Relaxed structures from a DFT study of an adatom of H on free-standing monolayer 2H-MoTe2

They can include metastable forms and reference structures, such as a clean host or a free molecule. Learned potentials proposed many of the starting structures, and made any amorphous part.

A slab (HMo36Te72, net moment 1 μB), relaxed in HSE06:
109
Lattice="21.0747 0 0 -10.5374 18.2512 0 0 0 20" pbc="T T F"
Te 3.512 2.029 8.206
Te 7.023 2.028 8.183
Te 10.538 2.029 8.168
Te 14.052 2.027 8.184
Te 17.562 2.029 8.207
Te -1.759 5.073 8.19
Te 1.758 5.073 8.19
Te 5.267 5.068 8.182
Te 8.781 5.069 8.166
Te 12.293 5.069 8.166
Te 15.807 5.068 8.182
Te -3.513 8.115 8.163
Te 0 8.11 8.175
Te 3.513 8.116 8.164
Te 7.025 8.111 8.165
Te 10.537 8.11 8.164
Te 14.049 8.11 8.164
Te -5.266 11.153 8.163
Te -1.755 11.155 8.162
Te 1.756 11.156 8.162
Te 5.266 11.153 8.164
Te 8.781 11.155 8.18
Te 12.293 11.155 8.179
Te -7.024 14.194 8.188
Te -3.515 14.199 8.176
Te 0 14.197 8.164
Te 3.515 14.199 8.178
Te 7.024 14.194 8.19
Te 10.537 14.193 8.203
Te -5.269 17.24 8.192
Te -1.754 17.238 8.167
Te 1.755 17.238 8.168
Te 5.27 17.24 8.194
Te 0 2.014 8.3
Te -8.799 17.246 8.303
Te 8.801 17.247 8.305
Mo 3.572 0.022 10.015
Mo 10.538 -0.001 9.955
Mo 17.503 0.023 10.017
Mo 5.273 3.045 9.978
Mo 8.786 3.045 9.957
Mo 12.289 3.045 9.958
Mo 15.802 3.046 9.979
Mo 1.805 3.088 10.013
Mo 19.269 3.089 10.014
Mo -3.515 6.105 9.965
Mo 0 6.093 9.974
Mo 3.514 6.105 9.965
Mo 7.03 6.087 9.955
Mo 10.537 6.084 9.952
Mo 14.044 6.087 9.955
Mo -5.267 9.127 9.951
Mo -1.759 9.133 9.953
Mo 1.759 9.133 9.953
Mo 5.267 9.127 9.951
Mo 8.781 9.119 9.954
Mo 12.293 9.119 9.953
Mo -7.009 12.156 9.963
Mo -3.509 12.163 9.953
Mo 0 12.169 9.95
Mo 3.509 12.163 9.954
Mo 7.009 12.157 9.964
Mo 10.537 12.16 9.975
Mo 8.768 15.138 10.013
Mo 12.308 15.14 10.012
Mo -5.263 15.206 9.975
Mo -1.75 15.21 9.955
Mo 1.75 15.21 9.956
Mo 5.263 15.206 9.977
Mo -3.496 18.244 9.967
Mo 3.496 18.244 9.969
Mo 0.003 0.01 10.158
Te 10.537 2.028 11.744
Te 5.279 5.087 11.749
Te 8.785 5.073 11.742
Te 12.289 5.073 11.743
Te 15.796 5.087 11.749
Te -3.516 8.131 11.747
Te 0 8.133 11.744
Te 3.516 8.13 11.747
Te 7.025 8.113 11.741
Te 10.537 8.107 11.741
Te 14.05 8.113 11.74
Te -5.256 11.143 11.746
Te 5.256 11.143 11.747
Te 8.773 11.136 11.747
Te 12.302 11.136 11.746
Te -1.752 11.157 11.741
Te 1.752 11.157 11.741
Te -3.496 14.186 11.745
Te 0 14.191 11.743
Te 3.496 14.186 11.746
Te -1.741 17.232 11.749
H 0.011 0.013 11.838
Te 7.043 2.03 11.75
Te 14.032 2.03 11.751
Te 3.547 2.05 11.798
Te 17.528 2.051 11.8
Te 0 2.202 11.806
Te -1.775 5.129 11.778
Te 1.774 5.128 11.778
Te 10.538 14.15 11.797
Te -6.986 14.151 11.778
Te 6.987 14.152 11.78
Te -8.639 17.15 11.805
Te -5.215 17.226 11.778
Te 1.741 17.232 11.75
Te 5.215 17.225 11.78
Te 8.644 17.152 11.805

A slab (HMo36Te72, net moment 1 μB), relaxed in HSE06:
109
Lattice="21.0747 0 0 -10.5374 18.2512 0 0 0 20" pbc="T T F"
Te 0.003 2.029 7.644
Te 3.541 2.008 7.559
Te 7.039 2.02 7.582
Te 10.542 2.025 7.591
Te 14.054 2.027 7.6
Te 17.58 2.034 7.637
Te -1.761 5.05 7.63
Te 1.753 5.104 7.558
Te 5.268 5.07 7.585
Te 8.786 5.069 7.586
Te 12.298 5.07 7.597
Te 15.808 5.073 7.604
Te -3.513 8.105 7.613
Te -0.007 8.11 7.606
Te 3.513 8.128 7.582
Te 7.026 8.116 7.586
Te 10.539 8.113 7.594
Te 14.051 8.113 7.602
Te -5.269 11.153 7.607
Te -1.759 11.153 7.605
Te 1.753 11.157 7.598
Te 5.269 11.159 7.592
Te 8.783 11.157 7.598
Te 12.295 11.154 7.602
Te -7.032 14.199 7.615
Te -3.515 14.194 7.605
Te -0.001 14.195 7.6
Te 3.515 14.199 7.6
Te 7.027 14.2 7.601
Te 10.541 14.196 7.606
Te -8.8 17.243 7.632
Te -5.274 17.232 7.607
Te -1.755 17.233 7.598
Te 1.761 17.237 7.6
Te 5.276 17.241 7.603
Te 8.795 17.249 7.638
Mo 1.815 3.076 9.31
Mo 0.002 0.008 9.449
Mo 7.028 0.003 9.382
Mo 10.539 0 9.383
Mo 14.053 -0.002 9.39
Mo -1.748 3.039 9.448
Mo 5.282 3.03 9.363
Mo 8.784 3.04 9.375
Mo 12.292 3.039 9.382
Mo 15.793 3.052 9.394
Mo -0.011 6.081 9.396
Mo 3.508 6.101 9.363
Mo 7.028 6.086 9.368
Mo 10.537 6.083 9.378
Mo 14.05 6.086 9.389
Mo 17.558 6.077 9.405
Mo -1.757 9.128 9.395
Mo 1.76 9.127 9.382
Mo 5.269 9.129 9.375
Mo 8.78 9.125 9.379
Mo 12.292 9.125 9.387
Mo 15.803 9.125 9.393
Mo -3.513 12.168 9.393
Mo -0.001 12.168 9.388
Mo 3.513 12.168 9.383
Mo 7.022 12.168 9.383
Mo 10.539 12.167 9.391
Mo 14.048 12.165 9.394
Mo -5.267 15.208 9.396
Mo -1.756 15.208 9.389
Mo 1.755 15.209 9.386
Mo 5.27 15.213 9.39
Mo 8.783 15.192 9.395
Mo 12.285 15.209 9.407
Mo -7.033 18.243 9.397
Mo 7.015 18.246 9.41
Te 5.265 5.068 11.142
Te 3.515 2.042 11.154
Te 7.027 2.033 11.165
Te 10.534 2.029 11.168
Te 14.038 2.027 11.176
Te 17.528 2.028 11.189
Te -1.753 5.09 11.204
Te 1.769 5.065 11.154
Te 8.777 5.07 11.161
Te 12.287 5.069 11.169
Te 15.794 5.073 11.189
Te -3.515 8.116 11.182
Te 0.007 8.116 11.177
Te 3.517 8.111 11.164
Te 7.023 8.107 11.162
Te 10.532 8.108 11.169
Te 14.044 8.112 11.177
Te 5.268 11.15 11.169
Te 8.777 11.148 11.169
Te 12.291 11.148 11.178
Te -5.269 11.153 11.181
Te -1.754 11.156 11.181
Te 1.759 11.153 11.171
Te -7.023 14.191 11.183
Te -3.509 14.196 11.181
Te 0.001 14.196 11.176
Te 3.511 14.193 11.172
Te 7.018 14.186 11.178
Te 10.534 14.183 11.19
Te -8.762 17.23 11.205
Te -5.262 17.241 11.178
Te -1.755 17.24 11.171
Te 1.754 17.237 11.172
Te 5.257 17.231 11.189
Te 8.764 17.208 11.19
Te -0.073 1.986 11.335
H 19.835 1.311 12.442

A slab (HMo36Te72, charge -1), relaxed in r2SCAN+rVV10:
109
Lattice="21.2375 0 0 -10.6187 18.3922 0 0 0 20" pbc="T T F"
Te -0.011 2.037 7.649
Te 3.552 2.031 7.609
Te 7.086 2.037 7.632
Te 10.622 2.039 7.641
Te 14.162 2.038 7.641
Te 1.766 5.125 7.609
Te 5.306 5.107 7.628
Te 8.851 5.106 7.636
Te 12.395 5.106 7.644
Te 15.937 5.107 7.643
Te -0.005 8.174 7.645
Te 3.537 8.183 7.632
Te 7.078 8.177 7.636
Te 10.622 8.176 7.641
Te 14.164 8.175 7.647
Te 1.768 11.243 7.644
Te 5.308 11.244 7.641
Te 8.85 11.246 7.644
Te 12.392 11.244 7.647
Te 0.001 14.305 7.648
Te 3.541 14.309 7.649
Te 7.076 14.31 7.641
Te 10.622 14.313 7.643
Te -5.311 17.366 7.644
Te -1.767 17.366 7.644
Te 1.775 17.369 7.648
Te 17.714 2.042 7.669
Te -1.767 5.097 7.663
Te -3.533 8.169 7.654
Te -5.306 11.241 7.652
Te -1.769 11.241 7.651
Te -7.08 14.313 7.654
Te -3.538 14.304 7.65
Te -8.858 17.379 7.662
Te 5.316 17.374 7.652
Te 8.855 17.385 7.67
Mo 3.547 0.006 9.436
Mo 14.16 -0.001 9.443
Mo 1.789 3.075 9.358
Mo 5.311 3.057 9.416
Mo 8.85 3.062 9.43
Mo 12.39 3.059 9.435
Mo 15.918 3.066 9.432
Mo 0.01 6.134 9.436
Mo 3.533 6.135 9.416
Mo 7.079 6.13 9.423
Mo 10.619 6.129 9.432
Mo 14.164 6.13 9.437
Mo 17.696 6.127 9.448
Mo -5.306 9.197 9.443
Mo -1.766 9.201 9.444
Mo 1.77 9.199 9.434
Mo 5.307 9.198 9.43
Mo 8.848 9.196 9.432
Mo 12.39 9.197 9.438
Mo -7.077 12.263 9.443
Mo -3.536 12.263 9.446
Mo 0.001 12.264 9.442
Mo 3.538 12.262 9.438
Mo 7.075 12.266 9.435
Mo 10.621 12.267 9.438
Mo -5.302 15.327 9.444
Mo -1.767 15.325 9.442
Mo 1.768 15.325 9.442
Mo 5.309 15.329 9.443
Mo 8.844 15.317 9.432
Mo 12.385 15.327 9.448
Mo -3.536 18.39 9.433
Mo 0.001 18.39 9.438
Mo -0.011 0.024 9.481
Mo -1.755 3.043 9.48
Mo 7.074 18.389 9.465
Te 7.071 2.046 11.221
Te 10.617 2.044 11.228
Te 14.161 2.043 11.236
Te 3.512 2.061 11.207
Te -1.759 5.116 11.239
Te 1.772 5.076 11.207
Te 5.301 5.104 11.206
Te 8.844 5.108 11.221
Te 12.389 5.106 11.225
Te 15.928 5.1 11.237
Te -3.536 8.173 11.237
Te 0.008 8.17 11.232
Te 3.538 8.165 11.221
Te 7.076 8.17 11.221
Te 10.616 8.172 11.226
Te 14.159 8.172 11.232
Te -5.308 11.24 11.237
Te -1.766 11.242 11.24
Te 1.772 11.237 11.232
Te 5.309 11.237 11.228
Te 8.847 11.241 11.225
Te 12.387 11.241 11.232
Te -7.078 14.308 11.237
Te -3.536 14.307 11.24
Te 0.001 14.305 11.238
Te 3.54 14.303 11.234
Te 7.08 14.307 11.236
Te 10.612 14.309 11.237
Te -8.837 17.376 11.24
Te -5.308 17.379 11.232
Te -1.771 17.373 11.231
Te 1.769 17.371 11.234
Te 5.301 17.366 11.247
Te 17.699 2.036 11.261
Te 8.843 17.374 11.26
Te -0.071 2.003 11.365
H 19.76 1.199 12.391

A slab (HMo36Te72, charge -1), relaxed in r2SCAN+rVV10:
109
Lattice="21.2375 0 0 -10.6187 18.3922 0 0 0 20" pbc="T T F"
Te 3.533 2.043 7.638
Te 7.074 2.042 7.637
Te 10.617 2.043 7.627
Te 14.163 2.043 7.618
Te 17.704 2.062 7.6
Te -1.763 5.11 7.637
Te 1.765 5.104 7.648
Te 5.305 5.111 7.639
Te 8.847 5.112 7.633
Te 12.391 5.114 7.627
Te 15.932 5.12 7.623
Te -3.535 8.18 7.635
Te 0.001 8.177 7.642
Te 3.538 8.177 7.644
Te 7.077 8.18 7.639
Te 10.619 8.183 7.636
Te 14.162 8.181 7.632
Te -5.309 11.246 7.64
Te -1.769 11.241 7.639
Te 1.77 11.24 7.642
Te 5.313 11.25 7.646
Te 12.393 11.247 7.634
Te 8.849 11.25 7.637
Te -7.084 14.311 7.645
Te -3.543 14.305 7.641
Te -0.001 14.302 7.635
Te 3.543 14.302 7.636
Te -5.311 17.367 7.634
Te -1.772 17.368 7.633
Te 1.764 17.365 7.624
Te 5.296 17.36 7.598
Te 8.861 17.366 7.644
Te -0.001 2.031 7.657
Te 7.092 14.317 7.657
Te 10.613 14.322 7.664
Te -8.864 17.371 7.665
Mo 17.677 0.011 9.347
Mo 3.552 0.001 9.426
Mo 10.619 0 9.422
Mo 1.773 3.063 9.442
Mo 5.306 3.067 9.431
Mo 8.851 3.066 9.424
Mo 12.39 3.067 9.414
Mo 15.935 3.073 9.406
Mo 19.46 3.07 9.428
Mo -3.538 6.136 9.425
Mo -0.003 6.138 9.437
Mo 3.538 6.133 9.436
Mo 7.079 6.133 9.43
Mo 10.621 6.133 9.423
Mo 14.162 6.134 9.421
Mo -5.307 9.199 9.429
Mo -1.769 9.2 9.434
Mo 1.768 9.199 9.438
Mo 5.308 9.2 9.435
Mo 8.849 9.203 9.43
Mo 12.394 9.202 9.427
Mo -7.077 12.265 9.435
Mo -3.536 12.262 9.433
Mo -0.001 12.262 9.434
Mo 3.535 12.263 9.436
Mo 7.084 12.263 9.44
Mo 10.626 12.255 9.426
Mo -5.309 15.328 9.436
Mo -1.768 15.326 9.429
Mo 1.767 15.326 9.425
Mo 5.302 15.337 9.427
Mo -3.54 18.388 9.428
Mo 3.54 18.386 9.406
Mo -8.842 15.325 9.458
Mo 8.864 15.355 9.477
Mo 10.604 18.371 9.477
Te 3.542 2.037 11.231
Te 7.081 2.043 11.218
Te 10.626 2.045 11.213
Te 14.168 2.04 11.196
Te 17.696 2.012 11.197
Te -0.01 2.053 11.233
Te -1.777 5.107 11.224
Te 1.767 5.11 11.23
Te 5.31 5.109 11.225
Te 8.853 5.109 11.218
Te 12.393 5.106 11.212
Te 15.931 5.101 11.212
Te -3.54 8.173 11.222
Te -0.002 8.178 11.232
Te 3.54 8.177 11.229
Te 7.082 8.178 11.224
Te 10.622 8.177 11.217
Te 14.16 8.173 11.219
Te -5.307 11.239 11.226
Te -1.769 11.241 11.229
Te 1.767 11.243 11.231
Te 5.309 11.245 11.229
Te 8.857 11.245 11.229
Te 12.391 11.241 11.228
Te -7.068 14.301 11.24
Te -3.536 14.307 11.226
Te 0.003 14.309 11.223
Te 3.54 14.316 11.223
Te 7.067 14.313 11.231
Te -5.308 17.371 11.23
Te -1.765 17.373 11.22
Te 1.78 17.375 11.212
Te 5.337 17.39 11.199
Te 10.628 14.308 11.254
Te -8.845 17.365 11.253
Te 8.922 17.33 11.365
H 10.307 16.534 12.402

A slab (HMo36Te72, charge -1, net moment 2 μB), relaxed in r2SCAN+rVV10:
109
Lattice="21.2375 0 0 -10.6187 18.3922 0 0 0 20" pbc="T T F"
Te -7.003 14.269 8.122
Te 7.006 14.268 8.12
Te 3.52 2.037 8.234
Te 7.065 2.038 8.206
Te 10.621 2.044 8.192
Te 14.176 2.038 8.206
Te 17.722 2.038 8.235
Te -1.775 5.135 8.2
Te 1.777 5.135 8.2
Te 5.309 5.101 8.196
Te 8.85 5.104 8.181
Te 12.391 5.104 8.181
Te 15.932 5.101 8.196
Te -3.536 8.182 8.165
Te 0.001 8.186 8.176
Te 3.539 8.181 8.165
Te 7.081 8.171 8.17
Te 10.621 8.181 8.178
Te 14.16 8.171 8.17
Te -5.294 11.231 8.176
Te -1.762 11.243 8.165
Te 1.765 11.243 8.165
Te 5.296 11.231 8.175
Te 8.845 11.254 8.18
Te 12.396 11.254 8.181
Te -3.522 14.307 8.187
Te 0.001 14.309 8.175
Te 3.525 14.307 8.187
Te -5.334 17.366 8.229
Te -1.773 17.375 8.189
Te 1.776 17.375 8.188
Te 5.337 17.367 8.228
Te 0.001 2.107 8.263
Te 10.621 14.351 8.269
Te -8.912 17.364 8.356
Te 8.913 17.364 8.353
Mo 3.559 0.016 10.047
Mo 17.682 0.014 10.046
Mo -1.782 3.141 10.033
Mo 1.786 3.139 10.032
Mo 5.301 3.069 10.005
Mo 8.848 3.068 9.983
Mo 12.393 3.067 9.983
Mo 15.939 3.068 10.005
Mo 7.086 6.135 9.973
Mo 10.621 6.131 9.97
Mo 14.155 6.135 9.973
Mo -3.546 6.165 9.979
Mo 0.001 6.166 9.987
Mo 3.549 6.165 9.979
Mo -5.301 9.187 9.963
Mo -1.77 9.208 9.965
Mo 1.773 9.208 9.965
Mo 5.304 9.187 9.962
Mo 8.84 9.2 9.964
Mo 12.402 9.2 9.965
Mo 10.621 12.235 9.979
Mo -7.045 12.265 9.973
Mo -3.518 12.253 9.968
Mo 0.002 12.26 9.966
Mo 3.521 12.252 9.967
Mo 7.048 12.265 9.972
Mo -8.652 15.189 10.014
Mo 8.655 15.189 10.012
Mo -5.297 15.282 9.994
Mo -1.754 15.328 9.978
Mo 1.757 15.328 9.977
Mo 5.3 15.283 9.993
Mo -3.531 18.383 9.996
Mo 0.001 18.39 9.982
Mo 3.534 18.383 9.996
Mo -0.001 0.189 10.183
Te 10.62 14.308 11.741
Te 7.085 2.043 11.782
Te 10.621 2.045 11.772
Te 14.156 2.042 11.782
Te 3.546 2.065 11.824
Te 17.695 2.064 11.824
Te 5.319 5.129 11.774
Te 8.854 5.116 11.768
Te 12.387 5.116 11.769
Te 15.922 5.128 11.774
Te -1.793 5.202 11.799
Te 1.795 5.201 11.797
Te -3.54 8.201 11.77
Te 0.002 8.211 11.768
Te 3.544 8.201 11.77
Te 7.081 8.18 11.761
Te 10.62 8.186 11.752
Te 14.16 8.18 11.762
Te -5.288 11.221 11.758
Te -1.76 11.241 11.766
Te 1.763 11.241 11.765
Te 5.291 11.221 11.757
Te 8.84 11.24 11.761
Te 12.401 11.24 11.762
Te -3.507 14.288 11.772
Te 0.002 14.297 11.771
Te 3.51 14.288 11.771
Te 8.792 17.248 11.792
Te -8.79 17.251 11.793
Te -5.284 17.343 11.797
Te 5.287 17.342 11.796
Te -1.759 17.365 11.781
Te 1.762 17.365 11.781
H -0.002 0.268 11.873
Te 0.002 2.334 11.88
Te -6.98 14.225 11.863
Te 6.983 14.225 11.861

A slab (HMo36Te72, charge -1), relaxed in r2SCAN+rVV10:
109
Lattice="21.2375 0 0 -10.6187 18.3922 0 0 0 20" pbc="T T F"
Te -3.535 8.192 8.139
Te 0.001 8.201 8.147
Te 3.538 8.192 8.139
Te 7.075 8.16 8.145
Te 10.62 8.159 8.138
Te 14.166 8.16 8.146
Te -5.293 11.236 8.135
Te 5.296 11.236 8.134
Te -1.764 11.259 8.142
Te 1.767 11.259 8.141
Te -7.054 14.283 8.132
Te 7.057 14.283 8.131
Te 3.507 2.037 8.216
Te 7.057 2.034 8.187
Te 10.62 2.038 8.164
Te 14.183 2.035 8.187
Te 17.733 2.037 8.216
Te 0.001 2.127 8.244
Te -1.775 5.149 8.175
Te 1.778 5.149 8.175
Te 5.302 5.096 8.168
Te 8.847 5.093 8.158
Te 12.394 5.093 8.158
Te 15.939 5.096 8.168
Te 8.834 11.226 8.16
Te 12.407 11.225 8.16
Te -3.549 14.322 8.177
Te 0.001 14.323 8.152
Te 3.551 14.322 8.176
Te 10.621 14.255 8.151
Te -5.357 17.381 8.197
Te -1.781 17.38 8.17
Te 1.783 17.381 8.17
Te 5.359 17.381 8.197
Te -8.946 17.352 8.365
Te 8.949 17.352 8.364
Mo 7.077 6.122 9.946
Mo 10.62 6.124 9.943
Mo 14.163 6.122 9.947
Mo -5.3 9.2 9.934
Mo -1.768 9.22 9.938
Mo 1.771 9.22 9.938
Mo 5.303 9.2 9.933
Mo 8.849 9.168 9.934
Mo 12.391 9.169 9.934
Mo 10.621 12.229 9.944
Mo -7.031 12.256 9.943
Mo -3.534 12.254 9.942
Mo 0.002 12.278 9.941
Mo 3.536 12.253 9.941
Mo 7.034 12.256 9.942
Mo 3.553 0.011 10.031
Mo 10.62 0.002 9.961
Mo 17.687 0.01 10.031
Mo 5.292 3.068 9.982
Mo 8.85 3.056 9.959
Mo 12.39 3.056 9.96
Mo 15.949 3.068 9.983
Mo -1.782 3.159 10.012
Mo 1.785 3.159 10.012
Mo -3.549 6.175 9.953
Mo 0.001 6.185 9.961
Mo 3.552 6.175 9.952
Mo 8.818 15.118 9.986
Mo 12.422 15.118 9.986
Mo -5.336 15.32 9.973
Mo -1.76 15.335 9.956
Mo 1.763 15.335 9.955
Mo 5.339 15.32 9.972
Mo -3.55 18.379 9.976
Mo 3.553 18.379 9.975
Mo 0.001 0.238 10.19
Te 8.851 5.108 11.74
Te 12.389 5.108 11.74
Te -3.541 8.213 11.741
Te 0.002 8.228 11.743
Te 3.544 8.213 11.74
Te 7.076 8.172 11.728
Te 10.62 8.166 11.733
Te 14.164 8.172 11.728
Te -5.291 11.225 11.741
Te 5.294 11.225 11.74
Te 8.833 11.212 11.717
Te 12.407 11.212 11.718
Te -1.763 11.255 11.737
Te 1.766 11.255 11.737
Te -3.534 14.299 11.737
Te 0.002 14.308 11.749
Te 3.537 14.299 11.736
Te 7.078 2.042 11.758
Te 10.62 2.041 11.755
Te 14.162 2.041 11.758
Te 3.535 2.068 11.803
Te 17.706 2.067 11.803
Te 5.312 5.128 11.751
Te 15.928 5.128 11.752
Te -1.795 5.224 11.773
Te 1.798 5.225 11.772
Te -7.034 14.234 11.802
Te 7.037 14.234 11.801
Te 10.62 14.203 11.793
Te -8.828 17.223 11.752
Te 8.83 17.222 11.752
Te -5.303 17.353 11.791
Te -1.766 17.369 11.758
Te 1.769 17.369 11.757
Te 5.306 17.353 11.791
H -0.002 0.339 11.869
Te 0.002 2.384 11.868

A slab (HMo36Te72, charge -1, net moment 2 μB), relaxed in HSE06:
109
Lattice="21.0747 0 0 -10.5374 18.2512 0 0 0 20" pbc="T T F"
Te -6.944 14.153 8.122
Te 6.944 14.152 8.122
Te 3.49 2.022 8.245
Te 7.008 2.02 8.22
Te 10.537 2.026 8.203
Te 14.066 2.019 8.217
Te 17.586 2.022 8.243
Te -1.764 5.099 8.207
Te 1.764 5.098 8.21
Te 5.266 5.06 8.209
Te 8.78 5.062 8.192
Te 12.293 5.062 8.19
Te 15.808 5.061 8.205
Te -3.51 8.12 8.173
Te 0.001 8.124 8.188
Te 3.511 8.119 8.176
Te 7.023 8.104 8.18
Te 10.537 8.114 8.192
Te 14.051 8.104 8.177
Te -5.252 11.142 8.186
Te 5.252 11.141 8.188
Te -1.748 11.156 8.174
Te 1.75 11.156 8.175
Te 8.773 11.162 8.19
Te 12.301 11.162 8.189
Te -3.495 14.197 8.198
Te 0 14.198 8.187
Te 3.495 14.196 8.198
Te -5.298 17.233 8.243
Te -1.761 17.241 8.199
Te 1.76 17.241 8.198
Te 5.298 17.232 8.24
Te 0 2.101 8.269
Te 10.538 14.234 8.282
Te -8.85 17.231 8.375
Te 8.851 17.232 8.374
Mo 5.257 3.044 10.011
Mo 8.779 3.042 9.988
Mo 12.296 3.042 9.986
Mo 15.818 3.045 10.007
Mo -1.772 3.123 10.034
Mo 1.772 3.122 10.036
Mo -3.52 6.121 9.98
Mo 0 6.119 9.99
Mo 3.52 6.12 9.984
Mo 7.03 6.085 9.979
Mo 10.537 6.079 9.974
Mo 14.044 6.085 9.975
Mo -5.262 9.112 9.964
Mo -1.759 9.138 9.968
Mo 1.759 9.138 9.97
Mo 5.262 9.112 9.968
Mo 8.765 9.126 9.969
Mo 12.31 9.126 9.967
Mo 10.538 12.127 9.981
Mo -6.992 12.166 9.974
Mo -3.489 12.158 9.97
Mo 0 12.164 9.97
Mo 3.49 12.157 9.972
Mo 6.992 12.166 9.975
Mo -8.572 15.059 10.014
Mo 8.573 15.059 10.012
Mo -5.257 15.162 9.997
Mo -1.741 15.211 9.982
Mo 1.742 15.211 9.982
Mo 5.257 15.162 9.997
Mo -3.504 18.238 10.001
Mo 0 18.247 9.986
Mo 3.505 18.237 9.999
Mo 3.528 0.016 10.053
Mo 17.546 0.016 10.051
Mo 0 0.21 10.19
Te 10.538 8.12 11.746
Te 10.538 14.192 11.73
Te 7.028 2.024 11.779
Te 10.538 2.027 11.769
Te 14.048 2.024 11.776
Te 3.516 2.05 11.822
Te 17.559 2.051 11.819
Te 5.275 5.089 11.771
Te 8.785 5.074 11.767
Te 12.291 5.074 11.765
Te 15.799 5.089 11.767
Te -1.783 5.167 11.794
Te 1.781 5.166 11.795
Te -3.515 8.138 11.766
Te -0.001 8.148 11.762
Te 3.514 8.138 11.769
Te 7.024 8.113 11.761
Te 14.051 8.113 11.757
Te -5.248 11.132 11.751
Te 5.248 11.132 11.753
Te 8.769 11.149 11.758
Te 12.306 11.149 11.757
Te -1.748 11.154 11.763
Te 1.748 11.154 11.764
Te -3.48 14.177 11.768
Te 0 14.186 11.767
Te 3.481 14.178 11.768
Te -8.732 17.111 11.781
Te 8.732 17.111 11.779
Te -5.247 17.207 11.793
Te -1.746 17.23 11.779
Te 1.747 17.231 11.779
Te 5.248 17.207 11.792
H -0.002 0.301 11.876
Te -0.001 2.337 11.878
Te -6.923 14.109 11.865
Te 6.923 14.11 11.864

A slab (HMo36Te72, charge -1), relaxed in HSE06:
109
Lattice="21.0747 0 0 -10.5374 18.2512 0 0 0 20" pbc="T T F"
Te -6.955 14.153 8.121
Te 6.956 14.155 8.124
Te 3.485 2.026 8.241
Te 7.004 2.02 8.214
Te 10.536 2.025 8.195
Te 14.069 2.019 8.212
Te 17.59 2.025 8.239
Te -1.763 5.105 8.201
Te 1.764 5.105 8.204
Te 5.264 5.061 8.202
Te 8.778 5.059 8.185
Te 12.294 5.059 8.183
Te 15.811 5.06 8.198
Te -3.509 8.123 8.165
Te 0.001 8.129 8.18
Te 3.51 8.123 8.168
Te 7.022 8.101 8.173
Te 10.536 8.108 8.179
Te 14.052 8.101 8.169
Te -5.25 11.141 8.171
Te 5.252 11.141 8.175
Te -1.748 11.161 8.166
Te 1.751 11.161 8.168
Te 8.769 11.153 8.182
Te 12.304 11.153 8.18
Te -3.501 14.201 8.192
Te 0.001 14.203 8.18
Te 3.503 14.201 8.194
Te 10.537 14.203 8.246
Te -5.306 17.237 8.233
Te -1.763 17.244 8.192
Te 1.763 17.243 8.192
Te 5.306 17.237 8.234
Te 0 2.108 8.268
Te -8.86 17.231 8.375
Te 8.861 17.233 8.377
Mo 3.526 0.02 10.048
Mo 17.547 0.02 10.048
Mo 5.254 3.046 10.005
Mo 8.778 3.04 9.981
Mo 12.295 3.04 9.979
Mo 15.82 3.046 10.001
Mo -1.772 3.133 10.031
Mo 1.771 3.132 10.034
Mo -3.52 6.125 9.973
Mo 0 6.127 9.984
Mo 3.52 6.125 9.977
Mo 7.028 6.083 9.971
Mo 10.537 6.076 9.966
Mo 14.046 6.083 9.967
Mo -5.262 9.115 9.955
Mo -1.759 9.143 9.96
Mo 1.759 9.143 9.962
Mo 5.262 9.116 9.959
Mo 8.768 9.118 9.959
Mo 12.307 9.117 9.957
Mo 10.538 12.123 9.969
Mo -6.987 12.159 9.962
Mo -3.494 12.158 9.961
Mo 0.001 12.169 9.962
Mo 3.495 12.158 9.964
Mo 6.988 12.161 9.966
Mo -8.61 15.043 10.001
Mo 8.612 15.046 10.004
Mo -5.269 15.169 9.987
Mo -1.743 15.213 9.974
Mo 1.744 15.214 9.975
Mo 5.27 15.171 9.99
Mo -3.51 18.237 9.993
Mo 0 18.248 9.979
Mo 3.509 18.237 9.993
Mo 0.001 0.226 10.197
Te 10.538 8.115 11.739
Te 14.052 8.112 11.747
Te -5.248 11.132 11.745
Te 5.249 11.134 11.748
Te 8.768 11.142 11.745
Te 12.309 11.14 11.743
Te 10.539 14.16 11.741
Te 7.026 2.023 11.772
Te 10.538 2.027 11.763
Te 14.049 2.025 11.77
Te 3.512 2.054 11.818
Te 17.561 2.056 11.816
Te 5.274 5.091 11.765
Te 8.784 5.072 11.759
Te 12.292 5.072 11.757
Te 15.8 5.091 11.762
Te -1.784 5.177 11.789
Te 1.782 5.177 11.79
Te -3.516 8.144 11.757
Te 3.515 8.144 11.761
Te 7.024 8.112 11.751
Te -0.001 8.156 11.756
Te -1.749 11.16 11.753
Te 1.749 11.16 11.755
Te -6.936 14.109 11.843
Te 6.938 14.112 11.846
Te -3.489 14.18 11.755
Te 0 14.19 11.76
Te 3.489 14.182 11.758
Te -8.74 17.101 11.769
Te 8.741 17.105 11.773
Te -5.254 17.208 11.788
Te -1.749 17.231 11.771
Te 1.749 17.232 11.772
Te 5.253 17.21 11.79
H 0.008 0.323 11.877
Te -0.001 2.356 11.879
